Relaxed surfaces of YLi3In4 (Im-3m)

Miller indices refer to the conventional cell with roughly a = 7.0 Å. A slab's termination, or an adsorbate's site, needn't be the most stable one. Unless it was free, the lattice is the bulk crystal's, which may come from another functional.

A (110) slab (12 In, 9 Li and 3 Y atoms), relaxed in r2SCAN+rVV10 with the first 8 atoms held:
24
Lattice="6.1152 0 0 -2.0384 5.7655 0 0 0 27.7826" pbc="T T F"
Y 0 0 12.643
In 3.058 0 12.643
In -1.019 2.883 12.643
Li 2.038 2.883 12.643
In 1.019 1.441 15.14
Li 4.077 1.441 15.14
Li 0 4.324 15.14
In 3.058 4.324 15.14
Y 2.038 2.883 7.433
Li 0 0 7.713
In 3.058 0 7.884
In -1.019 2.883 7.884
In 1.035 1.464 10.062
In 3.042 4.302 10.062
Li 4.04 1.467 10.294
Li 0.037 4.298 10.294
Li 0 0 17.316
Y 2.038 2.883 17.712
In 3.058 0 17.796
In -1.019 2.883 17.796
In 0.829 1.172 19.9
In 3.248 4.593 19.9
Li 3.865 1.591 20.22
Li 0.211 4.175 20.22

A (211) slab (16 In, 12 Li and 4 Y atoms), relaxed in r2SCAN+rVV10 with the first 12 atoms held:
32
Lattice="6.1152 0 0 0 9.9861 0 0 0 26.831" pbc="T T F"
Y 2.038 0 11.974
In 5.096 0 11.974
Li 2.038 4.993 11.974
In 5.096 4.993 11.974
Li 0 2.497 13.415
In 3.058 2.497 13.415
Li 0 7.49 13.415
In 3.058 7.49 13.415
In 1.019 0 14.857
Li 4.077 0 14.857
In 1.019 4.993 14.857
Y 4.077 4.993 14.857
Li 1.958 2.48 7.641
In 5.104 2.458 8.055
Y 0.157 5.122 8.941
Li 0.28 9.953 9.136
In 3.225 4.642 9.218
In 3.37 0.457 9.291
Li 3.704 7.435 10.264
In 1.235 2.588 10.513
In 0.719 7.511 10.717
Li 4.441 2.545 10.92
Li 1.674 7.538 15.911
In 5.396 2.518 16.114
In 4.88 7.581 16.318
Li 2.412 2.442 16.567
In 2.746 5.45 17.54
In 2.89 9.635 17.613
Li 5.835 4.96 17.695
Y 5.958 0.128 17.89
In 1.012 7.451 18.776
Li 4.157 7.473 19.19

A (321) slab (24 In, 18 Li and 6 Y atoms), relaxed in r2SCAN+rVV10 with the first 16 atoms held:
48
Lattice="6.1152 0 0 -2.0384 15.254 0 0 0 25.6796" pbc="T T F"
Li 2.038 5.993 11.424
In 5.096 5.993 11.424
In 1.019 13.62 11.424
Li 4.077 13.62 11.424
Y 0 3.269 12.368
In 3.058 3.269 12.368
In -1.019 10.896 12.368
Li 2.038 10.896 12.368
In 1.019 0.545 13.312
Li 4.077 0.545 13.312
Li 0 8.172 13.312
In 3.058 8.172 13.312
In 1.019 5.448 14.255
Li 4.077 5.448 14.255
Y 0 13.075 14.255
In 3.058 13.075 14.255
Li 2.281 9.247 7.724
In -0.591 9.478 7.798
Li 0.102 1.594 8.058
In 3.102 1.678 8.07
Y 2.099 14.083 8.416
Li -0.034 6.404 8.656
In 2.986 6.345 8.805
In -0.931 14.137 8.819
In 3.613 11.536 9.327
In 1.491 3.808 9.509
Li 4.474 3.807 9.625
Li 0.542 11.328 9.764
Y 4.04 8.713 10.431
In 0.98 8.493 10.488
In 4.968 0.916 10.586
Li 1.934 1.04 10.659
Li 3.911 10.367 14.883
Li 2.051 2.579 14.968
In 0.963 10.301 15.228
In 5.064 2.801 15.282
Li 3.815 15.249 16.041
In -1.014 7.985 16.11
In 2.78 0.06 16.267
Y 2.079 7.593 16.339
In 2.697 4.602 16.838
In -1.252 12.303 16.872
Li -0.463 5.186 16.983
Li 1.844 12.647 17
In 0.932 2.297 17.707
In 3.178 10.067 17.734
Li 0.155 9.931 18.041
Y 3.975 2.173 18.147

A (310) slab (20 In, 15 Li and 5 Y atoms), relaxed in r2SCAN+rVV10 with the first 16 atoms held:
40
Lattice="7.0612 0 0 -3.5306 11.1648 0 0 0 25.3483" pbc="T T F"
Y 0 4.466 10.999
Li 3.531 4.466 10.999
In -1.765 10.048 10.999
In 1.765 10.048 10.999
In 1.765 2.233 12.116
In 5.296 2.233 12.116
Li 0 7.815 12.116
Li 3.531 7.815 12.116
Li 0 0 13.232
Y 3.531 0 13.232
In -1.765 5.582 13.232
In 1.765 5.582 13.232
Li 0 3.349 14.349
Li 3.531 3.349 14.349
In -1.765 8.932 14.349
In 1.765 8.932 14.349
In 1.92 0.225 7.942
In 5.141 0.225 7.942
Li 0 5.341 7.986
Li 3.531 5.363 8.326
Y 3.531 9.008 8.557
Li 0 9.049 8.754
In 1.895 3.017 8.901
In 5.166 3.017 8.901
In -1.706 6.915 9.949
In 1.706 6.915 9.949
Li 0 1.059 10.071
Li 3.531 1.038 10.243
Li 0 6.7 15.063
In 1.611 1.073 15.432
In 5.451 1.073 15.432
Y 3.531 6.648 15.574
Li 3.531 9.894 16.549
Li 0 10.307 16.585
In 1.488 4.642 16.664
In 5.573 4.642 16.664
Li 3.531 2.606 17.092
In -1.454 7.76 17.427
In 1.454 7.76 17.427
Y 0 2.205 17.752
